Relaxed structures from a DFT study of the aqueous cleavage of the Si-N bond of Si(NH2)2F-NHSiH3 (a cluster model of silicon nitride) by F⁻; 6 further explicit waters

They can include metastable forms and fragments. Learned potentials proposed many of the starting structures.

The reactants' complex (2 F, 20 H, 3 N, 6 O and 2 Si atoms, charge -1, singlet), relaxed in B3LYP-D4 in a continuum of water:
33
pbc="F F F"
N 2.251 0.289 1.548
Si 1.166 1.569 1.208
N -0.076 1.496 2.389
F 1.928 3.016 1.291
N 0.596 1.544 -0.391
Si 0.487 2.814 -1.565
F -0.352 -0.97 -1.626
O 1.394 -0.281 -3.469
O -0.951 -2.984 1.563
O -2.106 -0.481 1.835
O -2.601 0.129 -0.836
O -1.717 -3.281 -1.184
O 1.28 -2.069 0.19
H 2.382 0.019 2.524
H 3.158 0.309 1.081
H 0.206 1.343 3.359
H -1.772 -0.283 -1.196
H 0.264 0.633 -0.736
H -0.535 2.436 -2.569
H 0.089 4.085 -0.91
H 1.769 3.064 -2.276
H -0.769 2.246 2.364
H 2.17 0.003 -2.963
H -1.395 -2.114 1.716
H -0.083 -2.724 1.17
H -2.348 -0.263 0.904
H -1.372 0.146 2.044
H -3.324 -0.404 -1.197
H -1.234 -2.466 -1.45
H 0.732 -0.548 -2.779
H -1.568 -3.309 -0.215
H 1.623 -1.291 0.689
H 0.708 -1.671 -0.511

The products' complex (2 F, 20 H, 3 N, 6 O and 2 Si atoms, charge -1, singlet), relaxed in B3LYP-D4 in a continuum of water:
33
pbc="F F F"
N -1.324 0.02 0.336
Si -0.454 -1.496 0.372
N -0.436 -2.519 1.785
F -1.842 -2.329 -0.258
N 2.176 1.494 -0.747
Si 2.304 2.975 0.148
F 0.974 -0.636 1
O 0.404 -1.925 -1.01
O -0.698 -0.32 -3.998
O 0.763 0.949 3.214
O -0.416 1.4 -1.939
O -1.371 -0.853 3.916
O -2.64 -2.009 -2.886
H -2.341 -0.042 0.32
H -1.041 0.732 1.007
H -0.947 -3.397 1.727
H 1.957 0.659 -0.194
H 2.938 1.278 -1.392
H 2.491 4.084 -0.819
H 1.037 3.16 0.897
H 3.425 3.026 1.128
H 1.302 -1.568 -1.032
H -1.962 -1.423 -3.293
H -1.043 0.19 -4.746
H -0.567 0.346 -3.268
H 0.437 1.806 2.9
H 0.89 0.42 2.398
H 0.529 1.491 -1.658
H -0.819 0.907 -1.17
H -1.14 -1.481 3.183
H -0.706 -0.143 3.802
H 0.465 -2.673 2.236
H -2.345 -2.121 -1.961

An intermediate (2 F, 20 H, 3 N, 6 O and 2 Si atoms, charge -1, singlet), relaxed in B3LYP-D4 in a continuum of water:
33
pbc="F F F"
N 0.633 2.232 0.022
Si 0.93 0.636 -0.651
N 1.227 -0.014 1.216
F 0.689 1.233 -2.247
N 2.502 0.043 -1.093
Si 3.228 0.157 -2.653
F -1.378 -1.932 1.041
O -0.396 -0.369 -0.819
O -3.758 -2.482 0.101
O -2 2.309 0.904
O -2.784 0.896 -1.415
O -1.525 0.162 2.673
O 0.98 -3.036 1.267
H 0.73 3.002 -0.64
H 1.11 2.487 0.885
H 1.366 -1.035 1.256
H 0.427 0.187 1.833
H 3.063 -0.441 -0.394
H 4.564 -0.493 -2.56
H 2.468 -0.543 -3.723
H 3.444 1.555 -3.11
H -0.71 -0.949 -0.08
H 1.211 -3.393 0.397
H -4.014 -3.334 0.48
H -2.853 -2.302 0.469
H -1.051 2.347 0.575
H -2.2 3.195 1.241
H -2.739 1.499 -0.646
H -1.94 0.396 -1.325
H -1.553 -0.633 2.087
H -1.768 0.916 2.093
H 2.051 0.416 1.648
H 0.045 -2.713 1.169

An intermediate (2 F, 20 H, 3 N, 6 O and 2 Si atoms, charge -1, singlet), relaxed in B3LYP-D4 in a continuum of water:
33
pbc="F F F"
N 2.236 -0.841 0.226
Si 0.785 -0.859 -0.76
N 0.824 -0.754 -2.5
F 0.769 -2.582 -0.78
N -0.79 -0.842 0.019
Si -1.847 -2.216 0.076
F -1.064 2.305 -1.74
O 0.821 1.06 -0.717
O -0.42 -0.087 2.814
O -1.615 3.452 0.526
O -1.779 0.219 -3.251
O 2.059 -1.264 2.972
O 0.591 2.219 1.657
H 2.806 0.002 0.177
H 2.842 -1.646 0.069
H 1.307 0.039 -2.918
H 1.083 -1.606 -2.995
H -0.587 -0.407 1.897
H -1.363 -3.248 1.025
H -3.163 -1.726 0.568
H -2.082 -2.874 -1.237
H -1.289 0.046 -0.038
H 0.834 1.466 0.204
H -0.933 -0.256 -3.061
H 0.429 -0.532 3.044
H -1.567 4.412 0.408
H -1.448 3.065 -0.379
H -1.655 1.049 -2.733
H 0.052 1.555 -1.193
H 2.037 -2.225 3.096
H 2.104 -1.133 1.978
H 0.22 1.468 2.18
H -0.197 2.741 1.368

An intermediate (2 F, 20 H, 3 N, 6 O and 2 Si atoms, charge -1, singlet), relaxed in B3LYP-D4 in a continuum of water:
33
pbc="F F F"
N -0.734 -0.864 -1.708
Si -0.965 -0.122 -0.107
N -0.759 1.619 0.121
F -2.637 0.21 -0.563
N -1.535 -1.127 1.24
Si -0.646 -2.508 1.795
F 2.575 0.17 -3.594
O 0.727 -0.467 0.271
O 2.769 -1.305 -1.303
O 0.305 0.769 -3.492
O -1.179 0.707 3.406
O 1.489 0.886 2.693
O -0.056 3.02 -2.128
H -1.59 -1.225 -2.127
H -0.032 -1.604 -1.723
H -0.008 1.9 0.75
H 1.442 0.486 -3.551
H -1.379 0.059 2.68
H -1.593 -3.352 2.577
H -0.093 -3.36 0.709
H 0.471 -2.147 2.702
H 1.06 -0.034 1.082
H -0.303 2.512 -1.287
H -2.548 -1.253 1.267
H 2.718 -0.772 -2.126
H -0.131 0.126 -2.785
H 0.227 1.675 -3.072
H 0.574 0.839 3.062
H -1.365 0.229 4.228
H 2.018 -0.982 -0.741
H 2.016 0.302 3.258
H -1.606 2.123 0.379
H 0.767 3.486 -1.911

An intermediate (2 F, 20 H, 3 N, 6 O and 2 Si atoms, charge -1, singlet), relaxed in B3LYP-D4 in a continuum of water:
33
pbc="F F F"
N -1.013 2.296 0.323
Si 0.399 1.263 -0.532
N 1.969 0.493 -1.551
F 0.693 2.61 -1.456
N 1.263 1.131 0.964
Si 2.663 0.258 1.486
F -2.312 0.894 2.265
O -0.579 0.144 -1.131
O -0.733 -0.119 -3.769
O -2.831 -0.574 0.138
O -1.463 -2.822 1.021
O 0.388 -2.315 -1
O -0.753 -1.024 3.138
H -0.684 3.186 0.709
H -1.498 1.779 1.097
H 1.729 0.537 -2.546
H 2.858 0.992 -1.452
H 0.764 1.519 1.765
H 2.586 -1.191 1.16
H 2.775 0.42 2.955
H 3.906 0.767 0.848
H -0.673 -0.023 -2.773
H -1.33 -0.271 2.836
H -0.211 -0.909 -3.969
H -2.749 -0.038 0.97
H -1.733 2.533 -0.365
H -2.025 -0.294 -0.382
H -0.748 -2.788 0.345
H -2.066 -2.096 0.725
H 0.156 -2.76 -1.828
H 0.011 -1.385 -1.086
H 2.143 -0.5 -1.361
H -0.901 -1.713 2.455

An intermediate (2 F, 20 H, 3 N, 6 O and 2 Si atoms, charge -1, singlet), relaxed in B3LYP-D4 in a continuum of water:
33
pbc="F F F"
N -1.551 -1.643 1.306
Si 0.188 -0.754 1.377
N 1.98 -0.025 1.698
F 0.105 -0.936 3.089
N 0.359 -0.697 -0.444
Si 0.728 -2.076 -1.411
F 0.936 -2.325 1.333
O -0.526 0.809 1.482
O -2.032 1.451 -0.607
O 1.038 3.016 1.036
O 2.066 1.386 -1.128
O -3.103 -0.836 -1.079
O -0.332 2.425 -2.381
H -1.451 -2.661 1.351
H -2.133 -1.37 2.102
H 1.99 0.585 2.519
H 2.339 0.526 0.912
H 1.525 0.563 -0.933
H 0.54 -1.697 -2.841
H -0.129 -3.274 -1.18
H 2.142 -2.503 -1.252
H -1.12 1.06 0.71
H 0.539 2.146 -2.039
H -2.703 2.114 -0.389
H 1.539 2.676 0.272
H -2.089 -1.429 0.448
H 0.46 2.246 1.271
H -0.36 -0.112 -0.873
H 2.812 1.094 -1.672
H -2.701 0.1 -0.934
H -2.72 -1.153 -1.91
H 2.653 -0.774 1.875
H -0.99 2.066 -1.705

An intermediate (2 F, 20 H, 3 N, 6 O and 2 Si atoms, charge -1, singlet), relaxed in B3LYP-D4 in a continuum of water:
33
pbc="F F F"
N -1.658 -1.41 0.193
Si -0.063 -0.384 0.758
N 1.554 0.386 1.573
F -0.676 -0.523 2.403
N -0.949 1.216 0.684
Si -2.014 1.801 1.897
F 0.69 -1.945 1.101
O 0.536 -0.317 -0.797
O 0.876 -2.305 -2.36
O 0.395 -4.194 -0.417
O 2.307 1.367 -1.551
O -1.037 0.732 -2.587
O 1.044 3.209 0.128
H -1.408 -2.326 -0.189
H -2.315 -1.572 0.96
H 2.392 -0.1 1.245
H 1.54 0.307 2.593
H 1.625 0.665 -1.22
H -2.64 3.062 1.397
H -1.302 2.145 3.156
H -3.151 0.907 2.268
H 0.733 -1.514 -1.704
H 0.308 2.591 0.37
H 0.2 -2.188 -3.043
H 0.503 -3.522 0.286
H -2.169 -0.913 -0.541
H 0.537 -3.645 -1.226
H -1.243 1.448 -0.266
H 3.162 1.082 -1.198
H -0.602 1.55 -2.866
H -0.418 0.335 -1.883
H 1.673 1.377 1.347
H 1.571 2.677 -0.513

An intermediate (2 F, 20 H, 3 N, 6 O and 2 Si atoms, charge -1, singlet), relaxed in B3LYP-D4 in a continuum of water:
33
pbc="F F F"
N -2.008 -1.728 0.287
Si -0.219 -0.963 0.599
N 1.62 -0.464 0.928
F -0.404 -1.336 2.255
N 0.053 -0.815 -1.367
Si 0.291 -2.284 -2.348
F 0.379 -2.582 0.372
O -0.804 0.579 0.667
O -2.716 1.301 -0.92
O 0.751 2.479 -0.38
O 2.315 0.673 -1.536
O 1.692 2.521 2.254
O -0.905 1.728 2.952
H -2.468 -1.38 -0.559
H -2.016 -2.751 0.237
H 1.667 0.321 1.587
H 2.107 -0.144 0.065
H 0.923 -0.197 -1.514
H 0.228 -1.878 -3.776
H -0.789 -3.26 -2.093
H 1.627 -2.845 -2.072
H -1.963 1.023 -0.29
H -0.906 1.242 2.04
H -2.328 1.988 -1.479
H 1.389 1.92 -0.913
H -2.616 -1.461 1.066
H 0.125 1.788 -0.007
H -0.718 -0.246 -1.734
H 2.725 0.63 -2.411
H 0.814 2.29 2.635
H 1.488 2.596 1.291
H 2.163 -1.233 1.326
H -1.497 2.485 2.838

An intermediate (2 F, 20 H, 3 N, 6 O and 2 Si atoms, charge -1, singlet), relaxed in B3LYP-D4 in a continuum of water:
33
pbc="F F F"
N 1.55 -1.234 0.39
Si 0.772 0.027 -0.665
N -0.071 1.237 -2.052
F 2.208 0.914 -0.999
N -1.03 -1.001 -0.672
Si -1.331 -2.18 -1.979
F 1.102 -0.977 -2.062
O 0.193 1.011 0.557
O 0.42 3.581 0.026
O -2.358 1.621 0.337
O -0.058 -2.87 1.758
O 1.987 1.602 2.41
O -0.843 -0.275 2.704
H 2.249 -1.779 -0.116
H 2.044 -0.789 1.165
H 0.33 1.077 -2.979
H 0.128 2.207 -1.792
H -1.059 -1.479 0.234
H -1.314 -1.481 -3.279
H -2.688 -2.749 -1.772
H -0.347 -3.275 -1.895
H -0.456 0.196 1.912
H -1.786 -0.307 -0.604
H 0.479 -3.375 2.386
H 1.355 3.815 0.111
H -2.408 2.351 -0.297
H -1.369 1.432 0.436
H 0.609 -2.297 1.22
H 0.376 2.599 0.26
H 1.726 1.076 3.179
H 1.31 1.361 1.701
H -1.087 1.173 -2.152
H -0.636 -1.216 2.531

An intermediate (2 F, 20 H, 3 N, 6 O and 2 Si atoms, charge -1, singlet), relaxed in B3LYP-D4 in a continuum of water:
33
pbc="F F F"
N -1.481 -1.615 1.29
Si 0.252 -0.749 1.376
N 2.035 -0.044 1.491
F 0.254 -0.985 3.054
N 0.316 -0.614 -0.58
Si 0.591 -2.077 -1.57
F 0.953 -2.31 1.168
O -0.445 0.801 1.487
O -1.916 1.404 -0.62
O 1.184 3.046 0.96
O 2.159 1.372 -0.911
O -3.06 -0.86 -1.057
O 0 2.315 -2.299
H -1.403 -2.634 1.353
H -2.042 -1.315 2.092
H 2.12 0.591 2.288
H 2.29 0.506 0.633
H 1.076 0.097 -0.815
H 0.344 -1.696 -2.982
H -0.359 -3.138 -1.182
H 1.996 -2.501 -1.416
H -1.045 1.07 0.721
H 0.827 2.006 -1.841
H -2.553 2.109 -0.44
H 1.653 2.568 0.223
H -2.055 -1.407 0.448
H 0.567 2.35 1.278
H -0.535 -0.129 -0.892
H 2.972 1.333 -1.433
H -4.002 -0.812 -0.839
H -2.692 0.088 -0.907
H 2.735 -0.779 1.618
H -0.735 2.008 -1.696

An intermediate (2 F, 20 H, 3 N, 6 O and 2 Si atoms, charge -1, singlet), relaxed in B3LYP-D4 in a continuum of water:
33
pbc="F F F"
N -1.566 -1.518 1.523
Si 0.269 -0.765 1.376
N 1.981 -0.199 1.17
F 0.321 -0.878 3.081
N 0.046 -0.864 -0.625
Si 0.787 -2.256 -1.473
F 0.76 -2.427 1.246
O -0.399 0.817 1.406
O -2.043 1.653 -0.496
O 1.15 3.04 1.272
O 2.251 1.437 -0.915
O -2.915 -0.667 -0.994
O -0.111 2.441 -2.137
H -1.545 -2.516 1.75
H -2.058 -1.048 2.286
H 2.234 0.468 1.9
H 2.221 0.753 -0.142
H 0.449 0.006 -0.991
H 0.694 -1.97 -2.927
H 0.007 -3.472 -1.177
H 2.209 -2.375 -1.103
H -1.049 1.106 0.696
H 0.712 2.11 -1.723
H -2.67 2.323 -0.189
H 1.7 2.811 0.502
H -2.153 -1.409 0.685
H 0.587 2.227 1.38
H -0.957 -0.814 -0.88
H 3.019 1.204 -1.455
H -3.089 -0.757 -1.942
H -2.652 0.326 -0.836
H 2.658 -0.96 1.241
H -0.848 2.172 -1.508
